Relaxed structures from a DFT study of the Si vacancy at the Frank partial of interstitial type in Si (Fd-3m)

They can include metastable forms and reference structures, such as a clean host or a free molecule. Learned potentials proposed many of the starting structures, and made any amorphous part.

The defect in the dipole's cell (Si623), relaxed in r2SCAN:
623
Lattice="20.0514 -20.3168 -0.0005 20.2121 20.3168 -0.0013 0 0 15.3992" pbc="T T T"
Si 25.363 -12.391 0.017
Si 18.665 -9.747 0.02
Si 14.128 -9.153 0.008
Si 20.913 -9 0.036
Si 14.143 -6.763 0.044
Si 25.587 6.777 0.024
Si 18.803 9.027 0.032
Si 21.053 9.774 0.011
Si 14.335 12.404 0.016
Si 25.381 -10.047 0.051
Si 27.665 -9.517 0.09
Si 27.662 -7.133 0.101
Si 20.939 -6.649 0.07
Si 29.922 -6.546 0.104
Si 23.22 -5.96 0.085
Si 16.379 -5.89 0.065
Si 29.942 -4.144 0.139
Si 23.271 -3.584 0.117
Si 16.392 -3.511 0.112
Si 25.565 -2.878 0.135
Si 11.802 -2.81 0.118
Si 18.674 -2.732 0.116
Si 21.062 2.753 0.109
Si 27.982 2.823 0.083
Si 23.347 3.529 0.092
Si 16.462 3.607 0.129
Si 23.349 5.91 0.052
Si 16.504 5.983 0.09
Si 9.781 6.56 0.125
Si 18.784 6.674 0.068
Si 12.046 7.143 0.11
Si 12.042 9.526 0.09
Si 14.326 10.06 0.052
Si 25.615 -0.461 0.216
Si 18.732 -0.36 0.176
Si 21.015 0.381 0.164
Si 14.174 2.897 0.16
Si 9.76 4.162 0.173
Si 27.906 0.315 0.318
Si 14.178 0.475 0.272
Si 11.914 -0.293 0.425
Si 31.45 1.394 1.448
Si 8.287 -1.337 1.475
Si 5.998 -1.138 1.603
Si 33.757 -1.08 1.72
Si 5.931 1.124 1.659
Si 33.721 1.186 1.683
Si 3.818 1.954 1.746
Si 37.75 1.989 1.73
Si 22.063 18.354 1.735
Si 19.694 -19.14 1.752
Si 6.385 -4.77 1.839
Si 8.502 -3.633 1.84
Si 35.851 -1.936 1.759
Si 22.123 16.011 1.835
Si 19.911 19.165 1.755
Si 24.118 -16.064 1.874
Si 17.577 -15.987 1.86
Si 19.769 -15.2 1.869
Si 26.445 -13.253 1.941
Si 13.101 -13.184 1.882
Si 19.765 -12.868 1.905
Si 15.282 -12.213 1.898
Si 21.998 -12.141 1.921
Si 15.287 -9.859 1.93
Si 10.817 -9.566 1.896
Si 17.516 -9.006 1.948
Si 10.861 -7.187 1.89
Si 33.339 -4.731 1.905
Si 35.628 -4.235 1.877
Si 31.236 3.672 1.863
Si 6.363 4.737 1.899
Si 33.339 4.812 1.861
Si 28.879 7.182 1.862
Si 22.204 9.032 1.938
Si 28.909 9.572 1.877
Si 24.435 9.885 1.916
Si 17.701 12.17 1.91
Si 24.435 12.244 1.883
Si 19.939 12.89 1.894
Si 26.619 13.219 1.863
Si 13.256 13.26 1.943
Si 19.927 15.222 1.853
Si 28.745 -10.44 2.019
Si 22.02 -9.805 1.958
Si 24.295 -9.179 1.978
Si 31.003 -7.487 2.018
Si 24.318 -6.815 2.008
Si 17.532 -6.645 1.985
Si 26.597 -6.199 2.029
Si 12.983 -6.025 1.971
Si 19.795 -5.873 1.998
Si 12.972 -3.589 2.034
Si 19.831 -3.509 2.035
Si 22.123 -2.78 2.044
Si 15.235 -2.731 2.044
Si 24.512 2.75 2.018
Si 19.902 3.533 2.031
Si 26.78 3.606 1.994
Si 19.929 5.897 1.995
Si 26.748 6.04 1.952
Si 13.115 6.208 2.038
Si 22.194 6.669 1.973
Si 15.396 6.829 2.013
Si 8.698 7.496 2.034
Si 15.415 9.193 1.978
Si 17.688 9.83 1.952
Si 10.959 10.448 2.016
Si 26.639 -3.792 2.057
Si 28.915 -3.146 2.099
Si 22.171 -0.404 2.087
Si 17.583 0.426 2.107
Si 24.453 0.353 2.116
Si 17.611 2.803 2.055
Si 10.796 3.155 2.132
Si 13.077 3.8 2.076
Si 15.313 -0.336 2.168
Si 28.849 -0.706 2.353
Si 10.869 0.718 2.428
Si 8.809 -0.064 3.338
Si 30.882 0.084 3.275
Si 5.016 -1.93 3.55
Si 32.54 -1.576 3.617
Si 7.125 1.595 3.585
Si 34.666 1.963 3.635
Si 20.716 -18.343 3.69
Si 2.858 -1.16 3.654
Si 36.838 -1.133 3.687
Si 2.808 1.154 3.669
Si 36.809 1.181 3.681
Si 18.921 18.36 3.698
Si 20.836 -16.002 3.788
Si 23.053 -15.266 3.804
Si 16.483 -15.212 3.785
Si 23.083 -12.951 3.843
Si 16.444 -12.893 3.82
Si 18.656 -12.091 3.833
Si 11.964 -10.221 3.822
Si 9.711 -6.538 3.805
Si 5.18 -4.221 3.757
Si 9.726 -4.146 3.789
Si 32.253 -3.866 3.818
Si 7.444 3.877 3.82
Si 29.982 4.176 3.787
Si 34.529 4.254 3.781
Si 30.004 6.563 3.802
Si 32.134 7.733 3.805
Si 25.593 9.176 3.844
Si 27.757 10.236 3.806
Si 21.052 12.115 3.823
Si 27.793 12.605 3.79
Si 23.267 12.919 3.806
Si 16.616 12.964 3.841
Si 23.222 15.242 3.765
Si 16.643 15.278 3.803
Si 18.858 16.017 3.78
Si 25.362 -12.394 3.867
Si 25.378 -10.05 3.901
Si 18.66 -9.751 3.869
Si 27.663 -9.522 3.941
Si 14.126 -9.155 3.857
Si 20.908 -9.005 3.886
Si 14.142 -6.764 3.893
Si 20.931 -6.654 3.921
Si 23.21 -5.968 3.936
Si 16.377 -5.892 3.913
Si 27.918 2.826 3.944
Si 23.343 3.531 3.939
Si 23.348 5.912 3.9
Si 16.506 5.983 3.941
Si 18.786 6.675 3.918
Si 25.584 6.783 3.874
Si 18.804 9.028 3.881
Si 12.042 9.523 3.938
Si 21.055 9.773 3.861
Si 14.326 10.057 3.903
Si 14.339 12.401 3.868
Si 27.659 -7.14 3.95
Si 29.923 -6.558 3.958
Si 29.941 -4.162 3.992
Si 23.255 -3.592 3.969
Si 16.392 -3.512 3.96
Si 25.541 -2.886 3.988
Si 11.802 -2.81 3.969
Si 18.672 -2.733 3.963
Si 18.73 -0.36 4.02
Si 21.011 0.382 4.005
Si 21.06 2.755 3.957
Si 14.175 2.897 4.01
Si 16.465 3.607 3.979
Si 9.758 4.16 4.022
Si 9.78 6.558 3.974
Si 12.045 7.141 3.959
Si 25.539 -0.463 4.086
Si 14.18 0.476 4.121
Si 27.798 0.305 4.202
Si 11.915 -0.293 4.274
Si 8.282 -1.338 5.324
Si 31.38 1.363 5.274
Si 5.993 -1.138 5.454
Si 5.915 1.124 5.516
Si 33.658 1.161 5.514
Si 19.723 -19.143 5.63
Si 35.829 -1.936 5.608
Si 33.72 -1.101 5.558
Si 3.795 1.951 5.609
Si 37.791 1.988 5.625
Si 22.07 18.351 5.596
Si 19.922 19.162 5.624
Si 24.117 -16.069 5.726
Si 17.568 -15.987 5.704
Si 19.762 -15.201 5.716
Si 13.091 -13.194 5.727
Si 15.273 -12.221 5.746
Si 10.818 -9.57 5.747
Si 10.861 -7.191 5.74
Si 6.386 -4.777 5.693
Si 33.328 -4.727 5.748
Si 35.621 -4.238 5.723
Si 8.5 -3.634 5.691
Si 31.205 3.652 5.683
Si 6.362 4.734 5.749
Si 33.315 4.798 5.705
Si 28.852 7.214 5.736
Si 28.898 9.591 5.74
Si 24.436 12.244 5.736
Si 19.941 12.887 5.747
Si 26.625 13.208 5.719
Si 19.934 15.219 5.709
Si 22.128 16.009 5.688
Si 26.443 -13.257 5.791
Si 19.761 -12.87 5.754
Si 21.994 -12.145 5.771
Si 15.281 -9.865 5.779
Si 22.016 -9.809 5.808
Si 24.29 -9.185 5.827
Si 17.509 -9.012 5.797
Si 17.526 -6.651 5.834
Si 12.984 -6.026 5.821
Si 19.788 -5.879 5.848
Si 19.931 5.9 5.847
Si 26.734 6.044 5.808
Si 22.198 6.669 5.827
Si 22.206 9.032 5.79
Si 15.415 9.193 5.83
Si 17.69 9.823 5.806
Si 24.437 9.885 5.77
Si 17.706 12.16 5.769
Si 13.252 13.262 5.791
Si 28.743 -10.446 5.869
Si 31.003 -7.502 5.866
Si 24.311 -6.822 5.857
Si 26.59 -6.209 5.877
Si 26.625 -3.803 5.903
Si 12.973 -3.59 5.883
Si 19.82 -3.515 5.885
Si 28.902 -3.164 5.944
Si 22.107 -2.787 5.895
Si 15.236 -2.731 5.894
Si 22.13 -0.409 5.943
Si 24.485 2.748 5.877
Si 17.613 2.803 5.906
Si 19.906 3.534 5.883
Si 26.745 3.606 5.859
Si 13.077 3.801 5.925
Si 13.114 6.208 5.888
Si 15.396 6.829 5.863
Si 8.696 7.491 5.884
Si 10.959 10.438 5.865
Si 15.316 -0.336 6.017
Si 17.588 0.426 5.957
Si 24.392 0.35 5.978
Si 10.797 3.155 5.982
Si 28.819 -0.724 6.192
Si 10.873 0.717 6.276
Si 30.845 0.084 7.129
Si 8.815 -0.065 7.183
Si 5.019 -1.928 7.404
Si 7.135 1.595 7.426
Si 32.508 -1.573 7.47
Si 2.861 -1.158 7.513
Si 36.806 -1.134 7.542
Si 2.791 1.155 7.545
Si 36.755 1.18 7.534
Si 34.598 1.949 7.483
Si 20.693 -18.346 7.584
Si 20.829 -16.005 7.637
Si 16.473 -15.22 7.63
Si 5.178 -4.219 7.608
Si 9.728 -4.148 7.638
Si 29.977 4.165 7.626
Si 34.517 4.244 7.62
Si 30.005 6.554 7.649
Si 23.22 15.243 7.622
Si 18.854 16.019 7.628
Si 18.897 18.363 7.553
Si 23.048 -15.269 7.652
Si 23.079 -12.955 7.693
Si 16.437 -12.9 7.666
Si 25.358 -12.399 7.717
Si 18.649 -12.096 7.682
Si 11.965 -10.228 7.673
Si 18.655 -9.756 7.719
Si 14.124 -9.158 7.708
Si 20.902 -9.011 7.735
Si 14.141 -6.767 7.743
Si 9.712 -6.54 7.656
Si 32.24 -3.867 7.668
Si 7.446 3.878 7.67
Si 25.588 6.781 7.738
Si 32.135 7.723 7.655
Si 18.804 9.029 7.737
Si 25.595 9.174 7.701
Si 21.055 9.773 7.713
Si 27.764 10.224 7.682
Si 21.052 12.115 7.677
Si 14.336 12.406 7.718
Si 27.796 12.596 7.654
Si 23.266 12.92 7.658
Si 16.613 12.968 7.692
Si 16.64 15.283 7.651
Si 25.374 -10.056 7.75
Si 27.659 -9.53 7.789
Si 27.652 -7.15 7.799
Si 20.925 -6.66 7.77
Si 29.918 -6.576 7.801
Si 23.203 -5.977 7.785
Si 16.377 -5.893 7.764
Si 29.931 -4.187 7.831
Si 23.243 -3.601 7.817
Si 16.391 -3.513 7.812
Si 25.527 -2.902 7.836
Si 11.803 -2.81 7.819
Si 18.671 -2.734 7.817
Si 21.059 2.754 7.815
Si 27.909 2.816 7.791
Si 23.343 3.531 7.805
Si 16.465 3.606 7.829
Si 23.349 5.912 7.758
Si 16.506 5.983 7.791
Si 9.781 6.559 7.825
Si 18.785 6.675 7.771
Si 12.046 7.141 7.809
Si 12.042 9.524 7.79
Si 14.325 10.061 7.752
Si 25.501 -0.478 7.922
Si 18.725 -0.361 7.878
Si 21.003 0.381 7.871
Si 14.176 2.897 7.859
Si 9.76 4.161 7.873
Si 27.746 0.285 8.019
Si 14.182 0.476 7.971
Si 11.918 -0.293 8.124
Si 31.311 1.352 9.13
Si 8.293 -1.336 9.172
Si 6.004 -1.137 9.302
Si 33.674 -1.083 9.421
Si 5.939 1.125 9.36
Si 33.592 1.179 9.398
Si 22.058 18.357 9.446
Si 19.634 -19.139 9.508
Si 17.556 -15.997 9.55
Si 6.386 -4.77 9.541
Si 8.503 -3.632 9.54
Si 35.791 -1.922 9.469
Si 3.828 1.955 9.45
Si 37.666 1.979 9.523
Si 31.213 3.645 9.517
Si 22.118 16.013 9.54
Si 19.905 19.167 9.475
Si 24.118 -16.063 9.575
Si 19.754 -15.21 9.564
Si 26.445 -13.254 9.641
Si 13.095 -13.203 9.579
Si 19.752 -12.878 9.603
Si 15.273 -12.224 9.595
Si 21.986 -12.153 9.62
Si 15.283 -9.867 9.63
Si 10.819 -9.575 9.597
Si 17.511 -9.012 9.647
Si 10.862 -7.193 9.59
Si 33.329 -4.717 9.594
Si 35.617 -4.228 9.569
Si 6.364 4.737 9.598
Si 33.326 4.787 9.557
Si 28.897 7.15 9.625
Si 22.204 9.032 9.641
Si 28.918 9.55 9.61
Si 24.434 9.885 9.621
Si 17.699 12.173 9.626
Si 24.435 12.244 9.586
Si 19.937 12.892 9.599
Si 26.62 13.219 9.567
Si 13.249 13.27 9.641
Si 19.923 15.225 9.563
Si 28.745 -10.442 9.72
Si 22.008 -9.818 9.657
Si 24.281 -9.197 9.677
Si 31.002 -7.494 9.72
Si 24.297 -6.839 9.707
Si 17.528 -6.65 9.685
Si 26.572 -6.235 9.727
Si 12.984 -6.028 9.671
Si 19.791 -5.877 9.7
Si 12.973 -3.591 9.733
Si 19.825 -3.513 9.738
Si 15.235 -2.732 9.744
Si 24.507 2.746 9.736
Si 19.902 3.532 9.737
Si 26.778 3.601 9.725
Si 19.929 5.897 9.698
Si 26.752 6.033 9.665
Si 13.115 6.209 9.738
Si 22.194 6.669 9.679
Si 15.396 6.83 9.713
Si 8.698 7.495 9.734
Si 15.414 9.195 9.679
Si 17.687 9.833 9.66
Si 10.959 10.443 9.717
Si 26.594 -3.843 9.751
Si 28.859 -3.23 9.774
Si 22.115 -2.785 9.75
Si 22.147 -0.407 9.802
Si 24.42 0.349 9.844
Si 17.584 0.426 9.812
Si 17.61 2.802 9.757
Si 10.798 3.156 9.832
Si 13.078 3.801 9.775
Si 28.749 -0.823 9.93
Si 15.313 -0.336 9.87
Si 10.877 0.718 10.126
Si 30.716 -0.066 10.851
Si 8.82 -0.066 11.035
Si 5.024 -1.927 11.248
Si 32.469 -1.556 11.346
Si 7.142 1.596 11.279
Si 20.726 -18.342 11.395
Si 2.868 -1.158 11.354
Si 36.79 -1.116 11.391
Si 2.817 1.155 11.37
Si 36.574 1.189 11.446
Si 18.883 18.374 11.403
Si 20.831 -16 11.485
Si 23.049 -15.264 11.502
Si 16.472 -15.239 11.479
Si 16.431 -12.91 11.517
Si 23.082 -12.95 11.542
Si 18.646 -12.101 11.531
Si 11.964 -10.231 11.521
Si 9.712 -6.539 11.504
Si 5.179 -4.217 11.456
Si 9.728 -4.148 11.488
Si 32.253 -3.858 11.52
Si 34.336 1.908 11.481
Si 7.447 3.88 11.52
Si 34.512 4.223 11.485
Si 32.141 7.718 11.508
Si 25.594 9.173 11.548
Si 27.757 10.236 11.517
Si 21.051 12.116 11.525
Si 27.793 12.605 11.495
Si 23.265 12.921 11.506
Si 16.604 12.99 11.55
Si 23.221 15.244 11.467
Si 16.616 15.314 11.517
Si 18.838 16.029 11.482
Si 25.362 -12.394 11.567
Si 25.379 -10.05 11.601
Si 18.656 -9.757 11.569
Si 27.663 -9.521 11.642
Si 14.127 -9.159 11.558
Si 20.905 -9.009 11.586
Si 14.142 -6.767 11.592
Si 20.931 -6.656 11.622
Si 23.211 -5.969 11.637
Si 16.378 -5.892 11.614
Si 27.978 2.798 11.642
Si 30.123 4.012 11.56
Si 23.349 5.91 11.605
Si 16.504 5.983 11.641
Si 30.06 6.453 11.55
Si 18.784 6.674 11.619
Si 25.587 6.778 11.582
Si 18.803 9.027 11.583
Si 12.042 9.526 11.64
Si 21.053 9.774 11.562
Si 14.325 10.062 11.601
Si 14.333 12.407 11.566
Si 27.66 -7.138 11.651
Si 29.923 -6.556 11.656
Si 29.942 -4.158 11.685
Si 23.261 -3.592 11.672
Si 16.392 -3.512 11.662
Si 25.55 -2.889 11.688
Si 11.803 -2.81 11.668
Si 18.673 -2.733 11.667
Si 18.729 -0.361 11.729
Si 21.01 0.38 11.723
Si 21.06 2.753 11.664
Si 14.174 2.897 11.71
Si 23.345 3.529 11.652
Si 16.463 3.607 11.679
Si 9.761 4.163 11.722
Si 9.782 6.56 11.674
Si 12.046 7.143 11.66
Si 25.577 -0.469 11.779
Si 14.181 0.476 11.823
Si 27.878 0.3 11.853
Si 11.917 -0.293 11.975
Si 8.291 -1.337 13.023
Si 6.002 -1.136 13.151
Si 5.936 1.125 13.208
Si 19.699 -19.141 13.308
Si 35.714 -1.833 13.296
Si 33.584 -0.92 13.282
Si 3.823 1.955 13.295
Si 37.755 1.982 13.293
Si 22.071 18.352 13.287
Si 19.923 19.166 13.31
Si 24.119 -16.064 13.423
Si 17.565 -15.992 13.402
Si 19.76 -15.199 13.414
Si 13.128 -13.116 13.436
Si 15.306 -12.188 13.45
Si 10.82 -9.573 13.444
Si 10.863 -7.192 13.438
Si 6.386 -4.77 13.389
Si 35.578 -4.164 13.425
Si 8.502 -3.633 13.389
Si 32.945 1.439 13.433
Si 31.511 3.52 13.422
Si 6.364 4.737 13.448
Si 33.409 4.905 13.423
Si 28.874 7.184 13.432
Si 28.909 9.572 13.436
Si 24.435 12.245 13.434
Si 19.937 12.893 13.445
Si 26.62 13.219 13.414
Si 19.925 15.226 13.405
Si 22.122 16.01 13.386
Si 26.446 -13.254 13.491
Si 19.762 -12.867 13.452
Si 21.997 -12.137 13.47
Si 15.299 -9.841 13.48
Si 22.025 -9.799 13.507
Si 24.302 -9.169 13.527
Si 17.523 -8.997 13.498
Si 17.535 -6.64 13.535
Si 12.985 -6.027 13.521
Si 19.797 -5.87 13.55
Si 33.312 -4.727 13.451
Si 19.929 5.897 13.546
Si 26.751 6.028 13.504
Si 22.194 6.669 13.525
Si 22.204 9.032 13.489
Si 15.414 9.195 13.528
Si 17.687 9.828 13.504
Si 24.434 9.886 13.468
Si 17.701 12.167 13.466
Si 13.249 13.263 13.491
Si 28.745 -10.442 13.57
Si 31 -7.492 13.57
Si 24.333 -6.799 13.557
Si 26.619 -6.173 13.577
Si 26.683 -3.751 13.603
Si 12.973 -3.59 13.583
Si 19.83 -3.508 13.587
Si 28.976 -3.079 13.633
Si 22.12 -2.781 13.598
Si 15.235 -2.731 13.594
Si 22.167 -0.406 13.647
Si 24.515 2.745 13.576
Si 17.61 2.802 13.606
Si 19.902 3.533 13.584
Si 26.788 3.587 13.554
Si 13.077 3.801 13.625
Si 13.114 6.209 13.588
Si 15.395 6.83 13.562
Si 8.698 7.495 13.584
Si 10.958 10.445 13.567
Si 15.314 -0.336 13.719
Si 24.447 0.348 13.683
Si 17.584 0.426 13.661
Si 10.796 3.156 13.682
Si 29.037 -0.585 13.823
Si 10.873 0.719 13.976
Si 31.124 0.238 14.73
Si 8.816 -0.066 14.885
Si 5.022 -1.927 15.098
Si 7.138 1.595 15.129
Si 34.542 1.959 15.101
Si 20.724 -18.341 15.237
Si 32.524 -1.592 15.227
Si 2.866 -1.158 15.203
Si 36.805 -1.123 15.212
Si 2.814 1.156 15.218
Si 36.714 1.189 15.187
Si 18.894 18.368 15.229
Si 20.833 -15.999 15.333
Si 16.5 -15.213 15.342
Si 5.179 -4.217 15.304
Si 9.727 -4.147 15.337
Si 30.106 4.095 15.286
Si 34.551 4.257 15.339
Si 30.04 6.507 15.323
Si 27.793 12.605 15.342
Si 23.221 15.243 15.315
Si 16.623 15.307 15.333
Si 18.846 16.025 15.324
Si 23.05 -15.263 15.351
Si 16.45 -12.891 15.372
Si 23.083 -12.948 15.391
Si 18.66 -12.088 15.383
Si 11.964 -10.219 15.375
Si 9.711 -6.539 15.352
Si 32.252 -3.879 15.382
Si 7.446 3.879 15.37
Si 32.139 7.736 15.358
Si 25.595 9.172 15.392
Si 27.757 10.237 15.359
Si 21.051 12.116 15.372
Si 23.265 12.921 15.355
Si 16.607 12.985 15.38
